Relaxed structures: W(110) on ZnAl2O4(001) (spinel structure)

The metal film is strained to fit the substrate, and the learned potential PET-MAD placed it. DFT then relaxed the substrate's upper half and the film's two nearest planes, with the rest of the film rigid.

The substrate's slab alone (16 Al, 32 O and 8 Zn atoms), relaxed in r2SCAN+rVV10:
56
Lattice="5.7007 5.7007 0 -5.7007 5.7007 0 0 0 26.4725" pbc="T T F"
O 0.001 2.979 5.5
O -0.003 11.272 5.501
O 0.003 5.433 5.569
O -0.006 8.817 5.57
Zn -1.383 1.423 5.756
Zn 1.392 1.43 5.75
O -2.764 3.028 5.759
O 2.761 3.028 5.777
Al -1.383 4.301 5.815
Al 1.389 4.306 5.831
O -2.939 5.522 5.758
O 2.937 5.52 5.778
Al -1.391 9.946 5.832
Al 1.381 9.949 5.815
Zn 0 7.126 6.504
O -4.108 4.261 7.643
O -1.594 4.288 7.643
O 1.598 4.288 7.665
O 4.101 4.26 7.666
Al -2.83 5.699 7.75
Al 2.831 5.701 7.784
O -4.069 7.121 7.783
O -1.552 7.122 7.805
O 1.55 7.128 7.806
O 4.068 7.128 7.785
Al -2.833 8.549 7.783
Al 2.829 8.551 7.751
Zn 0 4.276 8.729
Zn 0 9.976 8.729
Al -1.426 1.445 9.673
O -2.847 5.826 9.652
O 2.849 5.907 9.673
Al -4.274 7.106 9.673
Al -1.424 7.105 9.706
Al 1.424 7.147 9.706
O -2.848 8.344 9.673
O 2.847 8.425 9.652
O 0.013 0.173 9.793
O -0.013 2.676 9.792
O -0.013 5.868 9.816
O 0.013 8.382 9.815
Zn -2.85 4.275 10.951
Al -0.029 2.886 11.626
Al -0.023 5.657 11.644
Al 0.026 8.595 11.643
Al 0.031 11.367 11.627
O -1.246 1.341 11.679
O 1.247 1.512 11.68
Zn 2.848 2.89 11.702
Zn 2.857 5.665 11.703
O 1.248 7.037 11.697
O -1.247 7.217 11.698
O -1.157 4.273 11.886
O 1.159 9.98 11.886
O 1.298 4.273 11.957
O -1.297 9.983 11.956

The strained film alone (36 W atoms), relaxed in r2SCAN+rVV10:
36
Lattice="5.7007 5.7007 0 -5.7007 5.7007 0 0 0 26.4725" pbc="T T F"
W 0.321 2.308 14.284
W -1.58 4.208 14.284
W 1.587 4.842 14.284
W 4.754 5.475 14.284
W -3.48 6.109 14.284
W -0.313 6.742 14.284
W 2.854 7.375 14.284
W -2.213 8.642 14.284
W 0.954 9.276 14.284
W -1.272 1.991 16.419
W 1.895 2.624 16.419
W -3.172 3.891 16.419
W -0.005 4.524 16.419
W 3.162 5.158 16.419
W -5.073 5.791 16.419
W -1.906 6.425 16.419
W 1.262 7.058 16.419
W -0.639 8.958 16.419
W 0.308 2.311 18.638
W -1.592 4.211 18.638
W 1.575 4.844 18.638
W 4.742 5.478 18.638
W -3.493 6.111 18.638
W -0.326 6.744 18.638
W 2.841 7.378 18.638
W -2.226 8.645 18.638
W 0.941 9.278 18.638
W -1.276 1.994 20.874
W 1.891 2.627 20.874
W -3.176 3.894 20.874
W -0.009 4.527 20.874
W 3.158 5.161 20.874
W -5.076 5.794 20.874
W -1.909 6.428 20.874
W 1.258 7.061 20.874
W -0.642 8.961 20.874
